Relaxed structures: Pm-3m ScPd3(111) on P-3m1 SrMg2As2(0001)

4 cells of ScPd3(111) on 7 of SrMg2As2(0001), with [01-1] along [5-4-10]; the film is strained by +3.8% and +3.8% in the plane and −2.6% along its normal. The learned potential PET-MAD placed the film on the substrate, for up to three pairs of terminations. DFT then relaxed up to 6 Å on each side of the interface, with the rest of the substrate held and the rest of the film rigid, and the same atoms of each slab alone.

The interface (42 As, 42 Mg, 72 Pd, 24 Sc and 21 Sr atoms), relaxed in r2SCAN+rVV10:
201
Lattice="-2.201 11.4367 0 -8.804 -7.6245 0 0 0 48" pbc="T T F"
Mg -8.808 -2.538 7.431
Mg -4.406 -2.538 7.431
Mg -6.607 1.274 7.431
Mg -2.205 1.274 7.431
Mg -8.808 5.087 7.431
Mg -4.406 5.087 7.431
Mg -2.205 8.899 7.431
As -8.807 -5.081 8.017
As -6.606 -1.269 8.017
As -2.204 -1.269 8.017
As -8.807 2.544 8.017
As -4.405 2.544 8.017
As -6.606 6.356 8.017
As -2.204 6.356 8.017
Sr -8.803 -7.62 10.028
Sr -6.602 -3.808 10.028
Sr -8.803 0.004 10.028
Sr -4.401 0.004 10.028
Sr -6.602 3.816 10.028
Sr -2.2 3.816 10.028
Sr -4.401 7.629 10.028
As -8.804 -2.542 11.947
As -4.402 -2.541 11.947
As -6.603 1.271 11.947
As -2.201 1.271 11.947
As -8.804 5.083 11.947
As -4.402 5.083 11.947
As -2.201 8.895 11.947
Mg -8.804 -5.083 12.753
Mg -6.603 -1.271 12.753
Mg -2.201 -1.271 12.753
Mg -8.804 2.542 12.753
Mg -4.402 2.541 12.753
Mg -6.603 6.354 12.753
Mg -2.201 6.354 12.753
Mg -8.804 -2.542 14.652
Mg -4.402 -2.541 14.652
Mg -6.603 1.271 14.652
Mg -2.201 1.271 14.652
Mg -8.804 5.083 14.652
Mg -4.402 5.083 14.652
Mg -2.201 8.895 14.652
As -8.804 -5.083 15.459
As -6.603 -1.271 15.459
As -2.201 -1.271 15.459
As -8.804 2.542 15.459
As -4.402 2.541 15.459
As -6.603 6.354 15.459
As -2.201 6.354 15.459
Sr -6.603 -3.812 17.397
Sr -8.804 0 17.397
Sr -4.402 0 17.397
Sr 0 0 17.397
Sr -6.603 3.812 17.397
Sr -2.201 3.812 17.397
Sr -4.402 7.625 17.397
As -8.804 -2.542 19.336
As -4.402 -2.541 19.336
As -6.603 1.271 19.336
As -2.201 1.271 19.336
As -8.804 5.083 19.336
As -4.402 5.083 19.336
As -2.201 8.895 19.336
Mg -8.804 -5.083 20.142
Mg -6.603 -1.271 20.142
Mg -2.201 -1.271 20.142
Mg -8.804 2.542 20.142
Mg -4.402 2.541 20.142
Mg -6.603 6.354 20.142
Mg -2.201 6.354 20.142
Mg -8.804 -2.542 22.041
Mg -4.402 -2.541 22.041
Mg -6.603 1.271 22.041
Mg -2.201 1.271 22.041
Mg -8.804 5.083 22.041
Mg -4.402 5.083 22.041
Mg -2.201 8.895 22.041
As -8.794 -5.083 22.833
As -4.429 2.531 22.839
As -2.198 6.371 22.844
As -6.613 -1.271 22.853
As -2.199 -1.28 22.863
As -8.798 2.541 22.862
As -6.598 6.359 22.864
Sr -2.248 3.815 24.66
Sr -6.596 -3.818 24.777
Sr -4.46 -0.056 24.783
Sr -8.801 0.024 24.829
Sr -10.962 3.837 24.752
Sr -6.621 3.833 24.791
Sr -4.362 7.628 24.84
As -2.282 1.202 26.443
As -8.82 -2.581 26.566
As -4.448 5.034 26.644
As -8.941 5.32 26.946
As -4.279 -2.449 26.987
As -6.656 1.218 27.009
As -2.021 8.827 26.967
Mg -9.219 -5.023 27.315
Mg -4.359 2.478 27.329
Mg -1.918 -1.151 27.376
Mg -8.717 2.796 27.423
Mg -2.177 6.127 27.415
Mg -6.684 -1.447 27.456
Mg -6.583 6.431 27.462
Pd -8.615 -2.218 29.231
Pd -1.607 0.829 29.264
Pd -6.855 2.579 29.341
Pd -5.744 -3.086 29.387
Pd -1.995 3.621 29.444
Pd -3.082 9.191 29.448
Pd -6.392 -0.106 29.537
Pd -9.924 3.66 29.519
Sc -4.731 4.655 29.535
Pd -7.603 5.26 29.452
Pd -5.28 7.417 29.518
Sc -9.2 0.614 29.564
Sc -3.771 -1.138 29.68
Pd -4.225 1.708 29.689
Sc -7.801 -4.975 29.765
Pd -2.548 6.438 29.798
Pd -8.099 -0.588 31.647
Pd -8.586 2.32 31.605
Pd -0.885 2.278 31.641
Pd -7.462 -3.337 31.668
Pd -5.342 -1.479 31.706
Pd -3.061 0.398 31.735
Pd -3.625 3.335 31.714
Pd -6.392 4.188 31.652
Sc -6.941 7.06 31.711
Pd -4.719 9.022 31.688
Sc -2.616 10.899 31.694
Sc -5.902 1.413 31.794
Pd -9.136 5.131 31.768
Sc -1.397 5.085 31.751
Pd -4.297 6.153 31.76
Pd -1.963 8.121 31.764
Pd -8.602 -6.57 33.933
Pd -6.401 -4.663 33.933
Pd -9.152 -3.71 33.933
Pd -4.2 -2.757 33.933
Sc -6.951 -1.804 33.933
Pd -9.702 -0.851 33.933
Pd -1.999 -0.851 33.933
Pd -4.75 0.102 33.933
Pd -7.501 1.055 33.933
Pd -10.253 2.008 33.933
Sc -2.549 2.008 33.933
Pd -5.3 2.961 33.933
Sc -8.052 3.914 33.933
Pd -3.099 4.867 33.933
Pd -5.851 5.82 33.933
Sc -3.65 7.726 33.933
Sc -8.052 -4.981 36.164
Pd -5.851 -3.075 36.164
Pd -8.602 -2.122 36.164
Sc -3.65 -1.169 36.164
Pd -6.401 -0.216 36.164
Sc -9.152 0.737 36.164
Pd -1.449 0.737 36.164
Pd -4.2 1.69 36.164
Pd -6.951 2.643 36.164
Pd -9.702 3.596 36.164
Pd -1.999 3.596 36.164
Sc -4.75 4.549 36.164
Pd -7.501 5.502 36.164
Pd -2.549 6.455 36.164
Pd -5.3 7.409 36.164
Pd -3.099 9.315 36.164
Pd -7.505 -3.395 38.379
Pd -5.299 -1.486 38.379
Pd -8.058 -0.532 38.379
Pd -3.103 0.417 38.379
Sc -5.856 1.368 38.427
Pd -8.606 2.323 38.379
Pd -0.897 2.326 38.379
Pd -3.656 3.281 38.379
Pd -6.4 4.232 38.379
Pd -9.158 5.187 38.379
Sc -1.454 5.18 38.427
Pd -4.204 6.135 38.379
Sc -6.957 7.086 38.427
Pd -1.998 8.045 38.379
Pd -4.756 8.999 38.379
Sc -2.555 10.898 38.427
Sc -6.959 -1.802 40.46
Sc -2.557 2.01 40.46
Sc -8.059 3.916 40.46
Sc -3.657 7.728 40.46
Pd -8.62 -6.604 40.575
Pd -6.37 -4.658 40.578
Pd -9.177 -3.685 40.578
Pd -4.218 -2.791 40.575
Pd -9.72 -0.885 40.575
Pd -1.968 -0.846 40.578
Pd -4.775 0.128 40.578
Pd -7.47 1.06 40.578
Pd -10.278 2.034 40.578
Pd -5.318 2.927 40.575
Pd -3.068 4.873 40.578
Pd -5.876 5.846 40.578

The strained slab of Pm-3m ScPd3(111) alone (72 Pd and 24 Sc atoms), relaxed in r2SCAN+rVV10:
96
Lattice="-2.201 11.4367 0 -8.804 -7.6245 0 0 0 25.6" pbc="T T F"
Pd -5.854 -3.071 7.274
Pd -8.643 -2.104 7.274
Pd -6.416 -0.186 7.275
Pd -1.451 0.741 7.274
Pd -4.241 1.707 7.274
Pd -6.955 2.647 7.274
Pd -9.743 3.613 7.274
Pd -2.014 3.626 7.275
Pd -7.516 5.533 7.275
Pd -2.554 6.458 7.274
Pd -5.342 7.426 7.274
Pd -3.114 9.345 7.275
Sc -8.072 -4.956 7.399
Sc -3.67 -1.143 7.398
Sc -9.17 0.764 7.398
Sc -4.769 4.576 7.398
Sc -5.871 1.39 9.436
Sc -1.469 5.202 9.436
Sc -6.972 7.108 9.436
Sc -2.57 10.919 9.436
Pd -7.52 -3.371 9.462
Pd -5.319 -1.472 9.462
Pd -8.074 -0.517 9.461
Pd -3.118 0.441 9.462
Pd -8.62 2.348 9.463
Pd -0.918 2.341 9.462
Pd -3.672 3.295 9.461
Pd -6.42 4.246 9.461
Pd -9.174 5.201 9.461
Pd -4.219 6.16 9.463
Pd -2.018 8.059 9.461
Pd -4.772 9.013 9.461
Pd -8.622 -6.554 11.685
Pd -6.421 -4.648 11.685
Pd -9.172 -3.695 11.685
Pd -4.22 -2.742 11.685
Sc -6.971 -1.789 11.685
Pd -9.722 -0.836 11.685
Pd -2.019 -0.836 11.685
Pd -4.77 0.117 11.685
Pd -7.521 1.07 11.685
Pd -10.273 2.023 11.685
Sc -2.569 2.023 11.685
Pd -5.32 2.976 11.685
Sc -8.072 3.929 11.685
Pd -3.119 4.882 11.685
Pd -5.871 5.835 11.685
Sc -3.67 7.742 11.685
Sc -8.072 -4.966 13.916
Pd -5.871 -3.06 13.916
Pd -8.622 -2.107 13.916
Sc -3.67 -1.154 13.916
Pd -6.421 -0.201 13.916
Sc -9.172 0.753 13.916
Pd -1.469 0.753 13.916
Pd -4.22 1.706 13.916
Pd -6.971 2.659 13.916
Pd -9.722 3.612 13.916
Pd -2.019 3.612 13.916
Sc -4.77 4.565 13.916
Pd -7.521 5.518 13.916
Pd -2.569 6.471 13.916
Pd -5.32 7.424 13.916
Pd -3.119 9.33 13.916
Pd -7.525 -3.38 16.131
Pd -5.319 -1.471 16.131
Pd -8.078 -0.516 16.131
Pd -3.123 0.432 16.131
Pd -8.626 2.338 16.131
Pd -0.917 2.342 16.131
Pd -3.676 3.296 16.131
Pd -6.42 4.248 16.131
Pd -9.178 5.202 16.131
Pd -4.224 6.151 16.131
Pd -2.018 8.06 16.131
Pd -4.776 9.014 16.131
Sc -5.876 1.383 16.179
Sc -1.474 5.195 16.179
Sc -6.977 7.101 16.179
Sc -2.575 10.914 16.179
Sc -6.979 -1.787 18.213
Sc -2.577 2.025 18.213
Sc -8.079 3.931 18.213
Sc -3.677 7.744 18.213
Pd -8.64 -6.588 18.327
Pd -6.39 -4.643 18.33
Pd -9.197 -3.669 18.33
Pd -4.238 -2.776 18.327
Pd -9.74 -0.87 18.327
Pd -1.988 -0.83 18.33
Pd -4.795 0.143 18.33
Pd -7.49 1.076 18.33
Pd -10.298 2.049 18.33
Pd -5.338 2.942 18.327
Pd -3.088 4.888 18.33
Pd -5.896 5.861 18.33
